Relaxed structures from a DFT study of interstitial H in a stack of monoclinic HfO2(010) between Pt(111) electrodes

They can include metastable forms and reference structures, such as a clean host or a free molecule. Learned potentials proposed many of the starting structures, and made any amorphous part.

A periodic cell (HHf56O112Pt80), relaxed in r2SCAN:
249
Lattice="10.9768 0 0 3.1423 9.7328 0 -0.1696 0.1661 30.4492" pbc="T T T"
Pt 6.243 4.582 0.001
Pt 11.858 4.742 0.008
Pt 6.66 9.639 0.011
Pt 7.566 2.173 0.076
Pt 10.306 2.295 0.063
Pt 9.064 4.779 0.067
Pt 5.148 7.12 0.106
Pt 10.569 7.222 0.056
Pt 3.809 9.646 0.112
Pt 9.345 9.602 0.051
Pt 12.006 9.557 0.096
Pt 2.354 7.162 0.197
Pt 2.191 3.895 2.242
Pt 4.935 3.852 2.24
Pt 0.737 1.498 2.321
Pt 3.481 1.455 2.253
Pt 7.698 3.857 2.333
Pt 3.711 6.283 2.312
Pt 6.455 6.287 2.282
Pt 5.167 8.788 2.308
Pt 6.185 1.433 2.384
Pt 10.436 3.896 2.352
Pt 9.18 6.311 2.376
Pt 11.916 6.334 2.413
Pt 7.916 8.738 2.374
Pt 13.395 8.76 2.437
Pt 8.959 1.443 2.453
Pt 10.642 8.765 2.468
Pt 3.569 3.01 4.509
Pt 5.061 5.439 4.539
Pt 2.106 0.59 4.6
Pt 4.841 0.574 4.644
Pt 6.325 2.999 4.589
Pt 11.809 3.021 4.624
Pt 2.331 5.449 4.596
Pt 7.811 5.466 4.594
Pt 3.794 7.887 4.643
Pt 6.524 7.885 4.576
Pt 10.344 0.595 4.711
Pt 9.073 3.036 4.688
Pt 10.558 5.463 4.688
Pt 9.296 7.902 4.679
Pt 12.05 7.904 4.723
Pt 7.607 0.606 4.773
Pt 4.932 2.141 6.837
Pt 3.686 4.607 6.788
Pt 6.481 4.616 6.779
Pt 5.19 7.044 6.832
Pt 2.207 2.139 6.878
Pt 11.915 4.61 6.916
Pt 7.973 7.022 6.891
Pt 6.617 9.408 6.904
Pt 3.871 9.451 6.936
Pt 7.75 2.219 7.007
Pt 10.445 2.177 7.004
Pt 9.207 4.615 6.973
Pt 2.466 7.046 6.987
Pt 10.67 7.064 6.987
Pt 9.36 9.473 7.009
Pt 12.121 9.474 7.074
Pt 5.106 3.815 8.971
Pt 3.522 1.212 9.137
Pt 2.367 3.795 9.066
Pt 6.546 6.195 9.087
Pt 0.713 1.195 9.179
Pt 6.32 1.389 9.154
Pt 12.093 6.245 9.239
Pt 3.83 6.26 9.225
Pt 7.838 3.854 9.315
Pt 7.941 8.474 9.278
Pt 10.721 8.663 9.334
Pt 10.57 3.7 9.437
Pt 5.197 8.577 9.375
Pt 9.38 6.2 9.523
Pt 13.454 8.596 9.515
Pt 9.018 1.319 9.564
H 10.244 5.022 10.503
O 6.316 1.815 11.114
O 2.42 3.698 11.089
O 3.556 0.936 11.166
O 0.849 1.155 11.194
O 4.383 5.994 11.203
O 7.537 4.38 11.401
O 7.765 8.014 11.428
O 10.297 8.884 11.407
Hf 11.605 2.997 11.83
Hf 6.363 6.151 11.805
Hf 12.352 8.853 11.936
Hf 5.312 0.305 11.995
Hf 7.91 2.551 12.214
Hf 9.569 7.04 12.249
Hf 5.234 9.65 12.237
Hf 3.5 4.667 12.471
O 11.671 7.179 12.737
O 9.934 2.495 12.858
O 5.489 4.812 13.074
O 3.071 9.05 13.192
O 5.443 7.758 13.277
O 3.757 0.142 13.415
O 8.539 0.472 13.35
O 1.471 4.124 13.39
O 7.775 6.478 13.402
O 1.4 1.442 13.541
O 6.201 1.624 13.474
O 10.068 5.456 13.475
O 3.849 3.026 13.623
O 9.241 8.61 13.64
O 2.998 6.11 13.741
O 7.755 3.538 13.945
Hf 10.388 1.072 14.357
Hf 11.943 5.877 14.396
Hf 7.278 8.25 14.523
Hf 5.709 3.412 14.55
Hf 3.855 7.593 14.808
Hf 7.006 0.304 14.943
Hf 2.313 2.72 14.937
Hf 8.577 5.121 14.922
O 12.779 7.487 15.431
O 11.208 2.556 15.528
O 6.526 4.988 15.621
O 8.19 9.748 15.704
O 8.894 0.845 15.888
O 5.739 8.109 15.911
O 3.421 9.383 15.909
O 1.846 4.499 15.992
O 10.486 5.685 15.959
O 8.129 6.91 16.038
O 6.543 2.032 16.086
O 4.209 3.249 16.069
O 2.62 1.284 16.338
O 10.487 8.585 16.343
O 8.889 3.783 16.445
O 4.14 6.232 16.356
Hf 10.914 3.894 17.045
Hf 12.487 8.762 16.989
Hf 4.637 1.431 17.094
Hf 6.182 6.327 17.073
Hf 8.091 2.248 17.523
Hf 3.369 4.678 17.49
Hf 9.667 7.092 17.494
Hf 4.927 9.519 17.466
O 11.707 7.218 18.112
O 10.113 2.356 18.154
O 5.377 4.822 18.19
O 6.935 9.656 18.184
O 1.472 4.084 18.514
O 7.735 6.521 18.545
O 3.039 8.952 18.472
O 8.517 0.426 18.575
O 6.162 1.65 18.583
O 3.813 2.865 18.634
O 10.099 5.307 18.615
O 5.372 7.737 18.596
O 1.476 1.141 18.953
O 7.738 3.582 18.998
O 3.041 6.016 18.992
O 9.339 8.441 18.987
Hf 10.427 0.995 19.626
Hf 11.994 5.885 19.634
Hf 5.71 3.454 19.663
Hf 7.296 8.309 19.653
Hf 6.981 0.259 20.079
Hf 2.283 2.664 20.073
Hf 8.555 5.126 20.096
Hf 3.845 7.552 20.069
O 11.241 2.521 20.735
O 12.781 7.44 20.726
O 6.531 4.977 20.771
O 8.104 9.844 20.754
O 8.884 0.821 21.092
O 4.188 3.263 21.129
O 10.459 5.72 21.121
O 5.763 8.122 21.108
O 1.82 4.471 21.173
O 8.107 6.909 21.226
O 3.414 9.35 21.175
O 6.522 2.036 21.259
O 8.899 3.731 21.527
O 4.173 6.2 21.549
O 2.64 1.31 21.56
O 10.426 8.66 21.607
Hf 10.889 3.89 22.203
Hf 6.19 6.346 22.24
Hf 12.47 8.785 22.23
Hf 4.647 1.465 22.263
Hf 3.347 4.653 22.637
Hf 8.07 2.216 22.696
Hf 9.654 7.133 22.69
Hf 4.95 9.524 22.66
O 10.097 2.367 23.335
O 5.34 4.84 23.362
O 11.677 7.25 23.357
O 7.015 9.648 23.367
O 3.799 2.873 23.728
O 1.438 4.071 23.705
O 10.074 5.302 23.714
O 7.743 6.599 23.744
O 5.381 7.729 23.732
O 3.034 8.921 23.674
O 8.501 0.431 23.77
O 6.172 1.624 23.857
O 7.678 3.669 24.014
O 1.511 1.125 24.148
O 2.983 6.014 24.108
O 9.418 8.394 24.34
Hf 10.434 0.989 24.792
Hf 5.679 3.46 24.801
Hf 11.96 5.845 24.783
Hf 7.355 8.368 24.876
Hf 8.514 5.161 25.17
Hf 3.887 7.482 25.187
Hf 2.309 2.688 25.284
Hf 7.047 0.238 25.449
O 6.556 4.966 25.873
O 11.283 2.428 25.966
O 12.86 7.19 26.141
O 8.177 9.828 26.06
O 8.932 0.713 26.21
O 4.205 3.128 26.215
O 10.356 5.682 26.185
O 5.758 8.121 26.193
O 3.423 9.217 26.24
O 8.913 3.552 26.331
O 1.748 4.425 26.37
O 4.246 6.038 26.641
O 8.084 6.894 26.601
O 6.559 2.022 26.727
O 2.605 1.34 26.778
O 10.594 8.529 27.08
Hf 10.697 3.794 27.332
Hf 6.196 6.305 27.422
Hf 4.565 1.526 27.466
Hf 12.669 8.951 27.471
Hf 4.992 9.432 27.745
Hf 2.616 5.64 27.808
Hf 9.791 6.829 27.921
Hf 7.766 3.171 28
O 6.314 4.568 28.405
O 8.94 4.96 28.387
O 11.493 5.437 28.384
O 9.698 2.482 28.499
O 6.901 9.62 28.451
O 2.201 7.389 28.628
O 5.038 7.535 28.556
O 3.221 9.866 28.57
Pt 4.702 2.388 30.12
Pt 3.393 4.785 30.196
Pt 1.965 2.47 30.307
Pt 7.726 7.345 30.393

A periodic cell (HHf56O112Pt80), relaxed in r2SCAN:
249
Lattice="10.9768 0 0 3.1423 9.7328 0 -0.1696 0.1661 30.4492" pbc="T T T"
Pt 7.568 2.155 0.047
Pt 10.304 2.285 0.047
Pt 11.863 4.732 -0.001
Pt 9.071 4.775 0.044
Pt 10.586 7.21 0.048
Pt 6.668 9.622 0.005
Pt 9.351 9.585 0.015
Pt 5.164 7.113 0.105
Pt 12.011 9.539 0.073
Pt 3.813 9.634 0.119
Pt 2.376 7.152 0.194
Pt 4.941 3.835 2.233
Pt 2.202 3.879 2.237
Pt 3.48 1.433 2.251
Pt 6.18 1.404 2.344
Pt 0.741 1.481 2.321
Pt 7.706 3.836 2.297
Pt 10.449 3.882 2.323
Pt 3.726 6.27 2.311
Pt 6.466 6.274 2.275
Pt 9.191 6.296 2.346
Pt 5.17 8.771 2.314
Pt 8.961 1.419 2.417
Pt 11.931 6.319 2.405
Pt 7.916 8.715 2.362
Pt 13.4 8.741 2.441
Pt 10.643 8.742 2.452
Pt 3.571 2.99 4.506
Pt 6.324 2.976 4.542
Pt 5.07 5.429 4.54
Pt 2.104 0.568 4.609
Pt 4.839 0.551 4.633
Pt 9.086 3.016 4.619
Pt 11.818 3.008 4.611
Pt 2.356 5.439 4.593
Pt 7.821 5.457 4.552
Pt 6.523 7.87 4.584
Pt 7.599 0.549 4.713
Pt 10.342 0.569 4.702
Pt 10.593 5.463 4.65
Pt 3.803 7.871 4.664
Pt 9.296 7.875 4.668
Pt 12.063 7.876 4.729
Pt 6.503 4.601 6.739
Pt 4.931 2.119 6.823
Pt 3.703 4.596 6.788
Pt 9.248 4.63 6.847
Pt 2.207 2.12 6.876
Pt 7.725 2.124 6.854
Pt 11.94 4.601 6.898
Pt 5.195 7.022 6.867
Pt 7.964 7.013 6.888
Pt 6.611 9.385 6.92
Pt 10.435 2.149 6.96
Pt 2.467 7.023 7.024
Pt 10.679 7.052 6.997
Pt 3.873 9.43 6.961
Pt 9.355 9.446 7.01
Pt 12.126 9.433 7.072
Pt 7.875 3.735 9.001
Pt 5.123 3.79 8.959
Pt 3.545 1.196 9.133
Pt 2.387 3.785 9.059
Pt 6.566 6.123 9.145
Pt 0.742 1.173 9.185
Pt 6.364 1.369 9.152
Pt 10.566 3.759 9.34
Pt 3.823 6.24 9.251
Pt 12.047 6.184 9.297
Pt 7.927 8.432 9.289
Pt 10.712 8.61 9.332
Pt 5.202 8.541 9.43
Pt 9.058 1.313 9.506
Pt 9.359 6.141 9.482
Pt 13.454 8.575 9.537
H 8.328 4.753 10.92
O 6.406 1.844 11.121
O 2.435 3.686 11.083
O 3.593 0.967 11.16
O 0.874 1.278 11.226
O 4.338 6.021 11.238
O 7.783 8.018 11.431
O 10.304 8.873 11.401
Hf 11.53 3.149 11.701
O 7.734 4.542 11.682
Hf 6.288 6.274 11.877
Hf 12.358 8.835 11.936
Hf 5.348 0.322 11.977
Hf 9.563 7.029 12.24
Hf 5.248 9.724 12.235
Hf 7.944 2.496 12.333
Hf 3.49 4.653 12.479
O 11.669 7.171 12.742
O 9.976 2.517 12.859
O 5.507 4.794 13.049
O 3.035 9.041 13.201
O 8.535 0.53 13.313
O 5.433 7.792 13.255
O 3.797 0.147 13.387
O 1.455 4.124 13.36
O 6.2 1.637 13.482
O 10.055 5.457 13.482
O 7.763 6.54 13.462
O 3.844 3.025 13.64
O 9.267 8.629 13.642
O 1.432 1.33 13.672
O 3.007 6.094 13.767
O 7.766 3.491 14.04
Hf 10.409 1.087 14.36
Hf 11.94 5.874 14.401
Hf 7.291 8.292 14.546
Hf 5.699 3.426 14.575
Hf 3.837 7.609 14.812
Hf 2.298 2.717 14.942
Hf 8.568 5.147 14.935
Hf 7.002 0.311 14.957
O 12.768 7.497 15.429
O 11.191 2.583 15.531
O 6.506 5.02 15.61
O 8.193 9.77 15.716
O 8.887 0.852 15.879
O 5.728 8.126 15.904
O 3.406 9.389 15.93
O 1.836 4.512 15.992
O 10.476 5.701 15.961
O 6.532 2.044 16.103
O 4.203 3.265 16.081
O 8.12 6.93 16.068
O 2.615 1.309 16.369
O 4.128 6.256 16.372
O 10.481 8.599 16.357
O 8.875 3.822 16.479
Hf 12.483 8.773 16.996
Hf 4.631 1.452 17.117
Hf 10.906 3.912 17.055
Hf 6.175 6.346 17.081
Hf 8.088 2.263 17.529
Hf 3.363 4.692 17.491
Hf 9.664 7.102 17.509
Hf 4.922 9.53 17.474
O 11.71 7.224 18.115
O 10.114 2.361 18.151
O 5.377 4.83 18.189
O 6.936 9.659 18.188
O 1.47 4.094 18.517
O 3.035 8.96 18.484
O 8.514 0.437 18.577
O 6.159 1.661 18.596
O 3.811 2.877 18.643
O 10.098 5.318 18.626
O 7.73 6.527 18.561
O 5.369 7.747 18.6
O 1.475 1.147 18.965
O 7.737 3.586 19.014
O 3.043 6.021 19.003
O 9.339 8.449 18.998
Hf 10.424 1.004 19.631
Hf 11.995 5.894 19.642
Hf 5.709 3.467 19.671
Hf 7.295 8.317 19.663
Hf 6.981 0.269 20.086
Hf 2.281 2.673 20.081
Hf 8.554 5.135 20.104
Hf 3.843 7.561 20.076
O 11.238 2.532 20.738
O 12.78 7.449 20.732
O 4.961 0.12 20.76
O 6.529 4.987 20.779
O 8.883 0.83 21.095
O 4.188 3.271 21.136
O 10.458 5.729 21.127
O 5.76 8.13 21.113
O 1.819 4.479 21.178
O 8.106 6.918 21.235
O 3.412 9.359 21.182
O 6.521 2.045 21.266
O 8.899 3.74 21.535
O 2.638 1.319 21.566
O 4.172 6.208 21.556
O 10.426 8.669 21.613
Hf 10.888 3.897 22.209
Hf 6.188 6.354 22.249
Hf 12.469 8.794 22.236
Hf 4.647 1.473 22.269
Hf 3.347 4.66 22.643
Hf 8.07 2.224 22.701
Hf 9.655 7.14 22.694
Hf 4.949 9.531 22.665
O 10.098 2.373 23.34
O 5.338 4.848 23.372
O 11.678 7.258 23.36
O 7.015 9.654 23.37
O 3.801 2.879 23.733
O 1.44 4.076 23.709
O 10.075 5.309 23.715
O 7.742 6.603 23.748
O 5.381 7.737 23.735
O 3.033 8.927 23.68
O 8.5 0.438 23.773
O 6.172 1.629 23.859
O 7.676 3.678 24.013
O 2.983 6.021 24.11
O 1.512 1.13 24.152
O 9.418 8.399 24.341
Hf 10.435 0.994 24.797
Hf 5.681 3.464 24.808
Hf 11.962 5.852 24.785
Hf 7.355 8.373 24.879
Hf 8.516 5.166 25.171
Hf 3.887 7.487 25.193
Hf 2.311 2.691 25.287
Hf 7.049 0.241 25.449
O 6.564 4.963 25.883
O 11.289 2.429 25.97
O 12.863 7.193 26.144
O 8.179 9.831 26.062
O 8.932 0.714 26.214
O 4.205 3.133 26.22
O 10.358 5.688 26.185
O 5.758 8.122 26.195
O 3.423 9.221 26.245
O 8.923 3.548 26.317
O 1.749 4.429 26.37
O 4.251 6.039 26.64
O 8.085 6.9 26.598
O 6.559 2.028 26.714
O 2.607 1.342 26.781
O 10.594 8.531 27.078
Hf 10.701 3.799 27.331
Hf 6.202 6.31 27.429
Hf 4.566 1.527 27.467
Hf 12.668 8.957 27.481
Hf 4.993 9.434 27.745
Hf 2.623 5.64 27.806
Hf 9.788 6.836 27.916
Hf 7.77 3.172 27.983
O 6.315 4.564 28.402
O 8.945 4.956 28.369
O 11.498 5.44 28.383
O 6.903 9.616 28.444
O 9.703 2.476 28.486
O 2.209 7.388 28.625
O 5.034 7.535 28.555
O 3.226 9.865 28.577
Pt 4.703 2.377 30.114
Pt 3.398 4.772 30.194
Pt 1.969 2.453 30.313
Pt 6.082 4.735 30.442
Pt 7.74 7.337 30.356

A periodic cell (HHf56O112Pt80), relaxed in r2SCAN:
249
Lattice="10.9768 0 0 3.1423 9.7328 0 -0.1696 0.1661 30.4492" pbc="T T T"
Pt 6.245 4.584 0.003
Pt 11.861 4.744 0.008
Pt 6.66 9.637 0.013
Pt 9.347 9.603 0.049
Pt 7.567 2.175 0.079
Pt 10.308 2.297 0.062
Pt 9.067 4.78 0.069
Pt 5.151 7.123 0.105
Pt 10.57 7.223 0.057
Pt 3.811 9.648 0.111
Pt 12.007 9.558 0.101
Pt 2.355 7.163 0.199
Pt 2.192 3.902 2.243
Pt 4.937 3.858 2.243
Pt 0.739 1.504 2.318
Pt 3.482 1.464 2.255
Pt 7.7 3.863 2.335
Pt 3.712 6.29 2.315
Pt 6.457 6.293 2.282
Pt 5.17 8.796 2.305
Pt 6.185 1.438 2.386
Pt 10.438 3.903 2.353
Pt 9.182 6.316 2.378
Pt 11.919 6.341 2.416
Pt 7.917 8.745 2.374
Pt 13.395 8.766 2.442
Pt 8.959 1.45 2.454
Pt 10.642 8.771 2.471
Pt 3.569 3.018 4.512
Pt 5.063 5.446 4.54
Pt 2.105 0.597 4.602
Pt 4.841 0.581 4.647
Pt 6.326 3.005 4.592
Pt 11.81 3.03 4.62
Pt 2.334 5.459 4.602
Pt 7.813 5.473 4.595
Pt 3.797 7.896 4.639
Pt 6.522 7.892 4.575
Pt 10.343 0.601 4.707
Pt 9.075 3.046 4.69
Pt 10.559 5.471 4.694
Pt 9.295 7.909 4.675
Pt 12.051 7.907 4.735
Pt 7.608 0.61 4.774
Pt 4.933 2.149 6.841
Pt 3.689 4.615 6.792
Pt 6.485 4.625 6.781
Pt 5.18 7.049 6.832
Pt 2.206 2.148 6.877
Pt 11.918 4.62 6.921
Pt 7.971 7.029 6.883
Pt 6.612 9.413 6.904
Pt 3.865 9.45 6.934
Pt 7.751 2.226 7.005
Pt 10.447 2.177 6.992
Pt 9.209 4.618 6.984
Pt 2.453 7.044 7.007
Pt 10.672 7.066 6.997
Pt 9.357 9.476 7.009
Pt 12.117 9.479 7.078
Pt 5.112 3.83 8.971
Pt 3.526 1.22 9.139
Pt 2.375 3.797 9.066
Pt 6.546 6.205 9.088
Pt 0.716 1.206 9.174
Pt 6.327 1.412 9.152
Pt 3.824 6.268 9.232
Pt 7.858 3.88 9.335
Pt 12.086 6.253 9.318
Pt 7.93 8.492 9.277
Pt 10.714 8.68 9.331
Pt 10.575 3.712 9.446
Pt 5.19 8.583 9.37
Pt 9.343 6.218 9.507
Pt 13.449 8.61 9.51
Pt 9.025 1.343 9.556
H 10.782 5.313 10.261
O 6.319 1.816 11.115
O 2.427 3.684 11.088
O 3.556 0.938 11.166
O 0.85 1.16 11.191
O 4.382 5.995 11.206
O 7.54 4.384 11.406
O 7.759 8.017 11.431
O 10.294 8.882 11.403
Hf 11.597 3.004 11.82
Hf 6.358 6.155 11.808
Hf 12.35 8.847 11.937
Hf 5.312 0.305 11.995
Hf 7.915 2.549 12.216
Hf 9.563 7.035 12.244
Hf 5.233 9.654 12.238
Hf 3.498 4.662 12.47
O 11.663 7.182 12.746
O 9.936 2.49 12.86
O 5.488 4.809 13.074
O 3.068 9.044 13.188
O 8.538 0.47 13.345
O 5.442 7.757 13.275
O 3.758 0.141 13.414
O 1.47 4.121 13.385
O 7.774 6.476 13.403
O 1.401 1.43 13.549
O 6.201 1.621 13.474
O 10.065 5.45 13.469
O 3.848 3.023 13.622
O 9.24 8.606 13.636
O 2.995 6.107 13.738
O 7.755 3.534 13.945
Hf 10.389 1.068 14.356
Hf 11.941 5.873 14.394
Hf 5.708 3.408 14.55
Hf 7.278 8.248 14.522
Hf 3.853 7.588 14.807
Hf 7.006 0.299 14.941
Hf 2.312 2.715 14.935
Hf 8.577 5.118 14.921
O 12.78 7.481 15.432
O 11.207 2.553 15.527
O 6.527 4.984 15.62
O 8.19 9.744 15.703
O 8.893 0.84 15.886
O 5.739 8.105 15.909
O 3.42 9.378 15.909
O 1.845 4.495 15.991
O 10.485 5.681 15.956
O 8.129 6.907 16.037
O 6.543 2.028 16.085
O 4.209 3.244 16.068
O 2.62 1.281 16.338
O 10.487 8.581 16.341
O 8.889 3.78 16.443
O 4.14 6.227 16.354
Hf 10.914 3.89 17.044
Hf 12.486 8.758 16.988
Hf 4.637 1.428 17.093
Hf 6.182 6.323 17.071
Hf 8.091 2.244 17.521
Hf 3.369 4.673 17.488
Hf 9.666 7.089 17.494
Hf 4.927 9.515 17.465
O 11.706 7.214 18.111
O 10.113 2.352 18.152
O 5.377 4.818 18.189
O 6.935 9.652 18.183
O 1.472 4.08 18.513
O 7.735 6.517 18.544
O 3.039 8.948 18.471
O 8.517 0.422 18.574
O 6.162 1.646 18.583
O 3.813 2.861 18.633
O 10.098 5.303 18.614
O 5.371 7.733 18.595
O 1.476 1.137 18.953
O 7.738 3.578 18.998
O 3.041 6.012 18.99
O 9.339 8.438 18.986
Hf 10.427 0.991 19.625
Hf 11.994 5.881 19.632
Hf 5.71 3.45 19.661
Hf 7.296 8.305 19.652
Hf 6.981 0.255 20.079
Hf 2.283 2.66 20.072
Hf 8.555 5.122 20.095
Hf 3.845 7.547 20.068
O 11.241 2.517 20.735
O 12.781 7.436 20.726
O 6.531 4.973 20.77
O 8.104 9.84 20.754
O 8.884 0.817 21.091
O 4.189 3.259 21.128
O 10.459 5.716 21.12
O 5.763 8.118 21.108
O 1.82 4.467 21.172
O 8.108 6.905 21.226
O 3.414 9.345 21.174
O 6.522 2.031 21.259
O 8.899 3.727 21.527
O 4.173 6.196 21.549
O 2.64 1.306 21.56
O 10.426 8.656 21.606
Hf 10.889 3.886 22.202
Hf 6.191 6.342 22.239
Hf 12.47 8.781 22.229
Hf 4.647 1.462 22.262
Hf 3.347 4.649 22.636
Hf 8.07 2.212 22.696
Hf 9.655 7.129 22.689
Hf 4.95 9.52 22.659
O 10.097 2.364 23.335
O 5.34 4.837 23.362
O 11.677 7.246 23.357
O 7.015 9.645 23.367
O 3.799 2.87 23.727
O 1.438 4.067 23.705
O 10.074 5.298 23.713
O 7.743 6.595 23.744
O 5.382 7.725 23.731
O 3.034 8.917 23.674
O 8.501 0.427 23.769
O 6.172 1.62 23.857
O 7.679 3.665 24.014
O 1.511 1.122 24.148
O 2.983 6.009 24.108
O 9.418 8.391 24.34
Hf 10.435 0.986 24.791
Hf 5.679 3.457 24.8
Hf 11.961 5.841 24.782
Hf 7.355 8.365 24.876
Hf 8.514 5.157 25.169
Hf 3.888 7.478 25.186
Hf 2.308 2.684 25.283
Hf 7.047 0.235 25.448
O 6.557 4.961 25.874
O 11.282 2.425 25.966
O 12.86 7.186 26.142
O 8.177 9.825 26.061
O 8.932 0.709 26.209
O 4.205 3.125 26.214
O 10.356 5.678 26.185
O 5.758 8.118 26.193
O 3.423 9.213 26.239
O 8.913 3.549 26.332
O 1.748 4.421 26.371
O 4.246 6.035 26.641
O 8.084 6.891 26.601
O 6.559 2.018 26.728
O 2.605 1.336 26.777
O 10.595 8.525 27.08
Hf 10.697 3.791 27.332
Hf 6.196 6.303 27.422
Hf 4.565 1.523 27.466
Hf 12.669 8.947 27.469
Hf 4.991 9.43 27.744
Hf 2.616 5.638 27.808
Hf 9.791 6.825 27.921
Hf 7.765 3.17 28
O 6.314 4.566 28.407
O 8.94 4.958 28.387
O 11.493 5.435 28.384
O 9.697 2.48 28.5
O 6.899 9.621 28.453
O 2.201 7.387 28.629
O 5.037 7.533 28.555
O 3.219 9.863 28.569
Pt 4.702 2.388 30.12
Pt 3.395 4.785 30.199
Pt 1.967 2.471 30.306
Pt 7.729 7.345 30.392
